Relaxed structures from a DFT study of a free-standing (110) film of 6 cation layers cut from tetragonal (P42/nmc) HfO2; indexed on a 3.6 × 3.6 × 5.2 Å cell, with 1 × (3 O replaced by 2 N) on each face per 26 Å² cell

They can include metastable forms, forms that only their symmetry keeps from distorting, and reference structures, such as a clean host or a free molecule. Many lattices were held, and may come from another functional. Learned potentials proposed many of the starting structures, and made any amorphous part.

A film (12 Hf, 4 N and 18 O atoms), relaxed in r2SCAN+rVV10:
34
Lattice="5.0421 0 0 0 5.1571 0 0 0 28.8" pbc="T T F"
O 1.382 4.048 7.021
O 3.922 1.465 7.638
Hf 2.542 0.071 8.156
Hf 0.231 2.876 8.17
N 1.403 1.495 9.258
N 3.893 4.033 9.268
O 1.401 4.104 9.557
Hf 2.496 2.738 10.568
Hf 0.129 0.015 10.667
O 4.108 1.709 11.359
O 1.484 1.168 11.936
O 1.256 3.734 11.988
O 3.812 4.225 11.986
Hf 4.964 2.568 13.052
Hf 2.406 5.062 13.245
O 3.776 1.096 14.165
O 1.202 1.542 14.402
O 3.725 3.614 14.398
O 1.258 4.06 14.637
Hf 4.927 0.092 15.555
Hf 2.445 2.586 15.748
O 1.294 0.928 16.812
O 3.78 1.422 16.813
O 4.007 3.988 16.865
O 1.59 3.444 17.44
Hf 2.651 5.14 18.133
Hf 5.019 2.417 18.234
O 3.923 1.05 19.244
N 1.373 1.121 19.531
N 3.927 3.659 19.543
Hf 2.754 2.278 20.63
Hf 0.023 5.083 20.644
O 1.404 3.691 21.158
O 3.906 1.106 21.779

A film (12 Hf, 4 N and 18 O atoms), relaxed in r2SCAN+rVV10:
34
Lattice="5.0421 0 0 0 5.1571 0 0 0 28.7" pbc="T T F"
O 1.51 3.764 6.979
O 3.871 1.313 7.637
Hf 0.38 2.538 8.105
Hf 2.611 4.929 8.162
O 4.228 3.935 8.95
N 1.318 1.022 9.251
O 1.677 3.605 9.541
Hf 0.225 4.737 10.657
Hf 2.345 2.103 10.803
N 3.835 0.858 11.39
O 3.837 3.439 11.558
O 1.332 0.816 12.068
O 1.229 3.408 12.054
Hf 4.833 2.086 12.94
Hf 2.799 4.695 12.922
O 4.312 0.328 13.976
O 3.291 2.908 13.952
O 0.771 2.234 14.747
O 1.791 4.814 14.724
Hf 0.279 0.447 15.777
Hf 2.312 3.056 15.76
O 3.75 1.734 16.646
O 3.854 4.325 16.631
O 1.316 1.703 17.142
N 1.315 4.284 17.309
Hf 4.866 3.039 17.897
Hf 2.746 0.405 18.042
O 4.2 1.537 19.16
N 3.84 4.12 19.448
O 1.709 1.207 19.75
Hf 0.092 0.213 20.538
Hf 2.904 2.605 20.595
O 1.352 3.829 21.061
O 4.035 1.38 21.721
